Relaxed structures: amorphous Hf55Ti20Si17Zr8 oxide

A learned potential made each cell by melting and quenching, and DFT then relaxed it at 0 K.

A cell of the glass, with its volume free (Hf18O66Si6Ti6Zr3), relaxed in r2SCAN+rVV10:
99
Lattice="10.5937 0 0 0 10.5937 0 0 0 10.5937" pbc="T T T"
Hf 2.301 8.414 0.043
O 9.383 5.514 0.15
O 2.734 6.196 0.091
O 4.456 7.968 0.111
O 3.49 10.174 0.056
Ti 9.773 0.352 0.348
O 0.315 1.726 0.342
Hf 0.858 5.519 0.742
O 5.474 1.242 0.762
O 0.617 7.491 0.784
O 8.154 1.169 0.923
Ti 4.697 6.317 0.937
Si 1.593 2.44 1.008
Hf 5.241 9.769 1.09
Ti 7.952 5.995 1.219
Hf 5.573 3.144 1.359
O 1.08 3.79 1.816
O 8.61 7.59 1.887
O 1.882 9.421 1.935
O 2.352 1.428 1.999
O 6.141 5.238 1.987
O 5.825 7.933 2.189
O 9.667 10.112 2.158
O 8.586 4.871 2.514
Hf 0.007 8.352 2.508
O 4.04 3.449 2.62
O 3.553 6.579 2.575
O 6.548 10.324 2.746
Si 2.529 0.061 2.791
O 9.867 2.326 2.905
O 6.847 2.742 2.931
O 0.6 6.044 2.861
Zr 8.35 1.171 3.085
O 4.16 10.36 3.084
Hf 10.315 4.104 3.514
Hf 7.661 8.389 3.526
Hf 5.069 6.987 3.901
Ti 2.067 6.591 4.014
O 1.34 8.277 4.036
Hf 7.078 4.5 4.055
Si 5.537 10.328 4.076
Si 3.877 3.902 4.163
O 1.962 0.229 4.254
O 7.061 6.616 4.273
O 9.542 7.999 4.334
O 5.072 5.01 4.436
O 8.201 10.099 4.446
O 2.54 4.777 4.499
O 5.759 8.823 4.654
O 8.866 4.5 4.937
O 4.012 2.748 5.25
O 0.592 3.446 5.182
O 3.579 7.289 5.196
O 5.974 0.724 5.274
O 8.669 1.814 5.257
O 0.994 6.41 5.559
Ti 0.221 8.192 5.785
Si 2.126 0.115 5.85
O 6.674 3.557 5.905
Hf 8.063 0.203 6.285
O 0.983 1.125 6.313
Ti 1.32 4.616 6.301
O 1.847 9.141 6.3
O 3.541 0.491 6.559
Hf 8.716 3.332 6.648
O 9.816 9.717 6.573
Hf 5.292 2.215 6.701
O 10.255 4.802 7.057
Zr 3.529 7.544 7.233
O 2.688 5.747 7.51
O 7.31 1.752 7.585
O 1.894 3.279 7.623
O 10.463 7.467 7.574
O 7.483 9.298 7.616
Si 0.947 1.899 7.732
O 9.995 2.301 7.905
O 4.796 9.015 7.931
O 4.714 3.762 8.034
O 5.332 6.538 8.038
O 8.002 4.77 8.144
Hf 9.513 9.089 8.509
O 5.118 1.167 8.606
Hf 9.676 5.857 8.65
Hf 3.532 10.562 8.623
O 1.774 0.921 8.719
O 2.452 8.559 8.713
Hf 6.401 8.136 8.884
Hf 6.168 4.819 8.959
Zr 2.951 4.449 9.096
O 8.44 7.513 9.14
O 8.778 0.267 9.305
O 0.849 5.087 9.392
Hf 6.96 1.219 9.707
O 0.158 9.519 10.09
O 6.777 3.234 10.185
O 6.526 9.7 10.206
O 6.54 6.394 10.392
O 2.566 3.046 10.475
O 4.661 4.682 10.515

A cell of the glass, with its volume free (Hf18O66Si5Ti7Zr3), relaxed in r2SCAN+rVV10:
99
Lattice="10.706 0 0 0 10.706 0 0 0 10.706" pbc="T T T"
Ti 6.887 7.295 0.13
O 4.133 4.46 0.371
O 2.477 6.57 0.423
O 7.028 10.396 0.533
Ti 2.848 0.174 0.705
O 4.759 0.446 0.739
O 7.071 2.664 0.657
O 1.083 4.054 0.708
O 7.8 5.6 0.818
Hf 4.95 2.786 0.902
O 8.345 8.045 0.955
O 2.549 9.053 0.989
O 10.4 9.761 0.99
O 3.024 2.12 1.101
O 0.026 6.752 1.284
O 0.142 1.739 1.471
Hf 9.812 5.02 1.459
Ti 1.484 7.624 1.776
O 6.086 7.58 1.844
Hf 5.915 9.714 2.188
Ti 7.558 2.14 2.377
Hf 1.6 2.727 2.495
O 8.852 3.432 2.462
O 2.142 0.462 2.625
O 5.738 3.024 2.731
Hf 0.004 10.687 2.679
O 8.812 0.697 2.761
Ti 7.665 7.234 2.853
O 0.862 8.806 3.085
O 6.417 0.673 3.221
O 0.334 4.35 3.236
O 2.873 4.064 3.25
O 8.893 5.856 3.25
O 2.297 6.839 3.306
O 4.215 9.71 3.276
O 7.544 9.036 3.426
Si 3.181 0.074 3.908
Ti 1.814 5.224 4.072
O 6.509 6.675 4.131
O 0.551 1.812 4.154
O 3.868 1.454 4.368
Hf 9.158 4.036 4.417
O 7.726 2.432 4.452
Zr 8.059 0.03 4.596
O 10.12 10.1 4.656
Hf 5.598 2.386 4.771
Hf 1.463 8.149 4.917
O 0.361 6.417 4.952
O 2.148 10.175 5.035
O 5.105 4.562 5.105
Si 6.36 5.566 5.268
O 7.791 4.898 5.535
O 6.241 0.447 5.688
Hf 0.395 0.759 5.848
O 2.319 4.748 5.84
O 3.03 7.351 5.876
O 10.432 4.083 6.108
O 9.096 0.978 6.318
O 7.629 9.164 6.42
O 2.135 1.757 6.636
O 5.874 6.423 6.626
O 5.701 2.749 6.757
Zr 3.853 5.84 6.785
O 0.38 8.062 6.76
Hf 10.536 6.047 6.87
Si 6.53 10.248 6.984
Hf 1.424 3.517 7.254
O 1.101 10.326 7.523
O 8.838 6.568 7.579
O 5.429 9.315 7.732
Hf 7.199 7.548 7.75
O 3.654 3.953 7.926
O 10.661 2.11 8.037
Ti 8.767 1.619 8.1
Si 4.904 2.865 8.112
Si 0.43 8.964 8.13
O 8.13 3.231 8.23
O 7.087 0.432 8.275
O 1.037 5.269 8.301
Hf 2.419 0.867 8.49
O 4.386 1.371 8.567
O 3.573 6.397 8.734
O 9.701 9.269 8.731
O 1.414 8.255 9.141
O 1.936 2.885 9.231
O 6.728 6.129 9.271
O 7.328 8.642 9.431
O 5.693 3.277 9.468
O 3.469 10.077 9.524
Hf 5.63 10.248 9.667
O 9.22 1.084 9.882
Zr 7.491 4.245 9.908
Hf 3.212 8.013 9.929
Hf 2.563 4.86 10.023
O 1.465 0.637 10.241
Hf 0.143 2.388 10.286
O 9.474 3.944 10.411
O 5.154 8.428 10.492
Hf 8.882 9.77 10.503

A cell of the glass, with its volume free (Hf18O66Si6Ti6Zr3), relaxed in r2SCAN+rVV10:
99
Lattice="10.52 0 0 0 10.52 0 0 0 10.52" pbc="T T T"
O 6.773 1.7 0.071
O 7.824 7.809 0.226
Hf 3.83 10.066 0.45
Zr 9.645 8.662 0.722
Hf 7.416 3.8 0.821
O 3.249 5.564 0.878
O 4.481 1.486 1.044
O 4.099 8.157 1.022
O 8.569 10.434 1.045
O 1.54 3.786 1.082
Hf 1.045 5.767 1.118
Hf 3.768 3.594 1.47
O 5.835 9.799 1.496
Zr 6.126 7.785 1.602
O 10.013 7.011 1.737
O 0.258 1.808 1.772
O 9.777 4.48 2.035
O 7.302 5.501 2.029
O 0.285 9.681 2.096
Hf 6.164 1.162 2.195
O 7.956 2.173 2.187
O 5.829 3.36 2.302
O 2.904 10.199 2.423
O 1.917 7.692 2.601
O 2.654 2.371 2.715
Hf 9.401 0.858 2.77
O 5.191 6.623 2.918
Si 1.652 9.239 2.868
O 7.848 7.951 3.009
Hf 0.835 3.358 3.143
O 1.498 5.317 3.055
Hf 9.009 5.912 3.173
O 3.884 4.529 3.368
Hf 3.156 6.438 3.623
Hf 5.879 4.834 3.693
O 6.897 0.049 3.942
O 4.933 1.474 3.854
Hf 3.009 0.93 4.125
O 9.741 2.395 4.06
O 9.398 9.964 4.251
O 7.802 4.757 4.45
O 3.779 8.288 4.431
O 1.512 9.812 4.427
Ti 7.718 9.06 4.472
O 10.269 4.804 4.723
O 10.197 7.324 4.944
O 1.607 2.135 4.951
O 4.646 6.103 5.339
O 6.393 8.045 5.272
Ti 8.786 3.319 5.393
O 5.691 3.562 5.494
O 2.028 6.059 5.511
Si 4.835 7.776 5.521
Si 0.382 6.013 5.625
Hf 5.894 1.302 5.656
O 7.794 1.866 5.682
Hf 0.031 9.291 5.81
O 3.973 0.467 5.987
O 8.527 9.12 6.399
O 10.053 3.17 6.741
O 2.897 3.454 6.947
Hf 3.471 5.262 6.868
Zr 1.351 2.185 6.984
Si 6.223 3.904 7.032
O 4.344 8.167 7.02
O 6.144 10.128 6.969
O 0.215 0.306 7.084
O 7.816 4.202 7.123
O 10.499 5.869 7.218
O 1.102 8.435 7.37
O 5.861 2.397 7.648
Si 7.435 9.317 7.595
O 5.271 4.996 7.744
Ti 4.09 9.938 7.696
O 2.464 0.573 7.942
O 7.202 7.809 8.203
O 2.589 6.183 8.385
Hf 9.52 4.258 8.485
Ti 0.832 6.994 8.721
Ti 1.066 10.039 8.691
O 0.727 3.102 8.815
O 7.959 10.309 8.775
O 4.86 0.212 9.22
O 3.244 8.909 9.165
O 10.319 8.569 9.374
Hf 5.043 2.246 9.54
Si 7.218 6.864 9.53
O 10.314 0.741 9.609
O 7.904 5.403 9.551
O 0.026 5.596 9.715
O 8.792 2.958 9.915
Ti 8.474 0.991 9.999
O 3.168 2.769 9.988
Hf 3.658 6.96 9.998
O 5.706 6.804 10.151
O 1.976 0.176 10.426
O 1.636 7.335 10.424
Hf 1.258 2.107 10.479
O 5.553 3.95 10.487

A cell of the glass, with its volume free (Hf18O66Si5Ti7Zr3), relaxed in r2SCAN+rVV10:
99
Lattice="10.5794 0 0 0 10.5794 0 0 0 10.5794" pbc="T T T"
O 9.248 3.357 0.133
O 1.918 7.084 0.214
O 6.579 3.6 0.259
O 7.184 8.734 0.255
O 3.584 3.555 0.407
O 0.991 4.714 0.421
Ti 2.802 5.233 0.605
Ti 3.058 0.747 0.822
Ti 10.261 1.895 0.866
Hf 8.482 7.298 0.91
O 4.627 1.445 1.241
Hf 8.072 10.445 1.3
O 4.042 6.786 1.431
Ti 2.85 8.316 1.413
O 7.083 6.173 1.842
O 10.107 6.528 1.84
O 8.034 1.961 2.011
Hf 7.199 3.945 2.041
O 10.16 0.492 2.085
O 3.972 9.684 2.08
O 2.299 1.612 2.246
O 8.95 8.787 2.198
O 0.124 3.031 2.389
O 5.207 4.648 2.403
Ti 0.27 4.874 2.392
Zr 4.034 2.871 2.511
O 2.433 4.669 2.479
Ti 5.391 6.433 2.608
O 1.556 8.404 2.581
O 6.697 10.512 2.78
O 8.881 4.649 3.214
O 6.228 2.879 3.552
Hf 10.413 8.138 3.56
Ti 5.001 10.107 3.612
Hf 0.511 1.355 3.699
O 5.837 7.891 3.76
O 4.281 1.14 3.928
Hf 7.525 1.439 4.028
O 0.66 5.726 3.976
O 4.009 6.343 4.327
O 10.25 9.946 4.492
O 3.959 3.606 4.619
Hf 2.411 4.941 4.631
Si 8.581 5.406 4.646
O 1.927 0.352 4.699
O 9.396 1.947 4.678
O 1.566 2.962 4.781
O 9.151 6.941 4.765
O 6.981 5.318 4.869
O 4.048 9.129 4.918
Si 4.748 7.671 5.001
O 6.617 0.117 5.263
O 1.048 7.955 5.339
Hf 3.088 1.789 5.592
Zr 5.709 3.904 5.641
O 7.373 2.688 5.877
O 9.48 4.716 5.878
Hf 0.96 9.842 6.15
O 4.962 2.058 6.313
O 1.854 5.554 6.38
Hf 0.121 6.465 6.36
O 5.182 7.335 6.501
Hf 9.362 2.673 6.645
O 0.197 1.116 6.753
O 2.805 0.227 6.968
Hf 6.487 1.009 7.047
O 10.091 8.488 7.24
O 4.857 4.662 7.315
O 2.73 2.79 7.563
O 8.364 6.747 7.748
O 8.289 1.479 7.895
O 0.125 3.167 8.202
O 2.81 7.925 8.154
O 5.441 10.337 8.183
O 8.236 4.13 8.312
Zr 4.539 6.613 8.253
Si 8.858 8.243 8.272
O 7.584 9.217 8.323
Hf 1.402 1.487 8.413
O 0.394 6.263 8.446
O 1.211 9.958 8.496
O 5.93 2.431 8.606
Hf 3.534 9.82 8.623
Si 7.714 5.606 8.764
Hf 4.168 3.298 8.897
O 6.249 6.033 9.155
Hf 1.086 8.042 9.275
O 3.422 5.29 9.362
O 3.384 1.176 9.45
Hf 10.298 4.611 9.487
O 5.025 8.467 9.479
Si 6.384 9.497 9.487
Hf 7.619 2.271 9.754
O 9.597 8.222 9.764
O 8.673 5.789 10.097
O 6.683 0.388 10.277
O 9.1 0.863 10.387
O 1.172 1.657 10.432
O 2.557 9.538 10.554
